Relaxed structures from a DFT study of P on Al's site in Al2O3 (R-3c)

They can include metastable forms, forms that only their symmetry keeps from distorting, and reference structures, such as a clean host or a free molecule. Many lattices were held, and may come from another functional. Learned potentials proposed many of the starting structures, and made any amorphous part.

A supercell with the defect (75 Al, 114 O and 1 P atoms, charge -4), relaxed in r2SCAN:
190
Lattice="4.7596 10.9917 -4.3321 7.1393 -9.6178 -4.3321 -11.8989 -1.374 -4.3321" pbc="T T T"
Al -0.002 0.009 -10.889
Al -0.013 -2.733 -10.582
Al -2.382 1.384 -10.606
Al 2.374 1.363 -10.595
O -0.752 1.365 -9.87
O -0.767 -1.31 -9.8
O 4.039 -1.273 -9.758
O -3.354 0 -9.802
O 1.526 -0.003 -9.807
O 6.214 -0.011 -9.75
O 4.045 1.257 -9.766
O -3.126 2.887 -9.776
O -0.918 4.154 -9.769
O -3.095 5.403 -9.754
O -3.114 -5.376 -9.746
O -0.931 -4.126 -9.742
O -3.117 -2.853 -9.736
O 1.655 -2.861 -9.742
O 1.645 2.864 -9.742
O 8.701 1.225 -9.624
Al -4.751 -5.504 -8.901
Al -0.019 -5.496 -8.91
Al 7.144 -1.375 -8.889
Al -2.342 -1.317 -8.924
Al 2.339 -1.326 -8.915
Al -0.036 2.695 -8.941
Al 4.762 2.718 -8.906
Al -4.762 2.764 -8.921
Al -2.374 6.891 -8.897
Al -2.39 4.157 -8.457
Al -4.762 -8.272 -8.406
Al -2.373 -4.084 -8.416
Al 2.396 -4.112 -8.433
Al -4.76 0.005 -8.436
Al 4.768 -0.019 -8.446
Al 9.538 0.008 -8.379
Al 2.371 4.108 -8.428
Al -4.787 8.258 -8.397
O -1.842 0.1 -7.825
O -1.477 2.821 -7.665
O -3.82 -9.619 -7.57
O -1.652 -8.354 -7.575
O -6.436 -8.32 -7.619
O -4.039 -6.752 -7.574
O 0.73 -6.788 -7.584
O -6.205 -5.479 -7.583
O -1.469 -5.522 -7.611
O 3.296 -5.492 -7.581
O 0.749 -4.294 -7.596
O -4.017 -4.222 -7.566
O 5.493 -4.237 -7.585
O 3.146 -2.656 -7.576
O -6.393 -2.632 -7.572
O -1.632 -2.603 -7.593
O 7.862 -2.648 -7.575
O 0.973 -1.488 -7.551
O -3.848 -1.36 -7.579
O 5.69 -1.382 -7.581
O 10.422 -1.408 -7.581
O -6.403 -0.102 -7.572
O 3.145 -0.119 -7.643
O 7.862 -0.138 -7.559
O -4.107 1.543 -7.624
O 0.762 1.536 -7.552
O 5.512 1.48 -7.614
O 10.242 1.494 -7.563
O 3.318 2.748 -7.586
O -6.264 2.765 -7.585
O 8.051 2.763 -7.582
O 0.733 4.039 -7.579
O 5.496 4.013 -7.589
O -4.065 4.058 -7.631
O -6.426 5.602 -7.568
O -1.653 5.631 -7.588
O 3.107 5.577 -7.563
O -3.83 6.885 -7.567
O 0.925 6.869 -7.581
O -6.417 8.123 -7.556
O -1.64 8.137 -7.583
O -4.001 9.731 -7.602
Al -0.093 -0.041 -7.492
Al -7.122 -6.866 -6.753
Al 2.411 -6.893 -6.76
Al -7.182 1.367 -6.757
Al -2.48 1.511 -6.76
Al -2.393 -6.877 -6.74
Al 0.005 -2.916 -6.692
Al 4.78 -2.766 -6.736
Al 9.509 -2.752 -6.727
Al -4.744 -2.722 -6.733
Al 2.477 1.35 -6.696
Al 7.144 1.375 -6.749
Al -4.769 5.514 -6.741
Al -0.002 5.52 -6.742
Al 4.758 5.489 -6.734
Al -2.383 9.613 -6.743
Al 0.025 -5.611 -6.264
Al -4.75 -5.481 -6.252
Al 4.772 -5.517 -6.277
Al -7.141 -1.369 -6.263
Al -9.541 2.742 -6.255
Al -4.845 2.774 -6.274
Al 0.026 2.821 -6.274
Al 4.793 2.781 -6.266
Al -2.384 6.871 -6.251
Al 2.385 6.855 -6.252
Al 2.391 -9.623 -6.249
Al 2.419 -1.418 -6.22
Al 7.142 -1.366 -6.241
Al -2.401 -1.258 -6.162
Al 7.148 6.87 -6.244
O 2.034 0.114 -5.451
O -3.323 0.237 -5.475
O -1.129 1.732 -5.512
O -3.251 2.75 -5.48
O 1.644 -8.142 -5.419
O 6.431 -8.108 -5.364
O -0.926 -6.935 -5.426
O 3.846 -6.894 -5.431
O -3.104 -5.606 -5.413
O 1.68 -5.647 -5.419
O 6.412 -5.591 -5.42
O -0.714 -4.255 -5.429
O -5.482 -4.001 -5.411
O 4.064 -4.039 -5.407
O 1.543 -2.82 -5.391
O 6.246 -2.756 -5.412
O -8.043 -2.748 -5.408
O -3.308 -2.726 -5.396
O -10.239 -1.506 -5.382
O -5.508 -1.476 -5.398
O 4.095 -1.523 -5.411
O -7.893 0.113 -5.419
O 6.396 0.112 -5.412
O -10.431 1.418 -5.356
O -5.76 1.402 -5.419
O 3.963 1.452 -5.43
O -7.896 2.645 -5.418
O 1.648 2.636 -5.402
O 6.419 2.662 -5.436
O 4.03 4.246 -5.417
O -5.528 4.254 -5.43
O -0.728 4.299 -5.428
O -3.303 5.498 -5.418
O 1.466 5.491 -5.403
O 6.212 5.492 -5.422
O -0.728 6.779 -5.418
O 4.038 6.754 -5.404
O 1.636 8.323 -5.397
O 3.817 9.593 -5.357
O -0.728 -2.032 -5.346
P -0.563 -0.23 -5.315
O 6.45 8.307 -5.338
Al 4.784 -8.273 -4.584
Al 2.419 -4.159 -4.567
Al -2.319 -4.113 -4.586
Al -9.555 -0.014 -4.574
Al -4.823 0.049 -4.556
Al 4.727 0.032 -4.585
Al -2.392 4.07 -4.597
Al 2.381 4.087 -4.556
Al 4.764 8.263 -4.553
Al 2.394 -6.886 -4.109
Al -4.744 -2.737 -4.088
Al 4.778 -2.735 -4.087
Al -2.257 1.21 -4.097
Al 2.227 1.28 -4.079
Al -7.176 1.37 -4.108
Al -0.004 5.491 -4.094
Al 4.74 5.511 -4.092
Al 0.092 -2.721 -3.953
O 3.121 -5.392 -3.256
O -6.237 0.002 -3.253
O 3.084 2.848 -3.253
O -1.666 2.857 -3.255
O 0.949 -4.161 -3.224
O -1.642 -2.905 -3.192
O 3.141 -2.874 -3.223
O -4.043 -1.273 -3.222
O 3.326 -0.005 -3.225
O -4.047 1.252 -3.248
O 0.91 4.131 -3.237
O 3.098 5.382 -3.244
O 0.781 -1.384 -3.053
O 0.767 1.329 -3.095
O -1.65 0.065 -2.893
Al 2.402 -1.377 -2.357
Al -0.013 2.739 -2.376
Al -2.399 -1.408 -2.324
Al -0.011 -0.011 -2.083
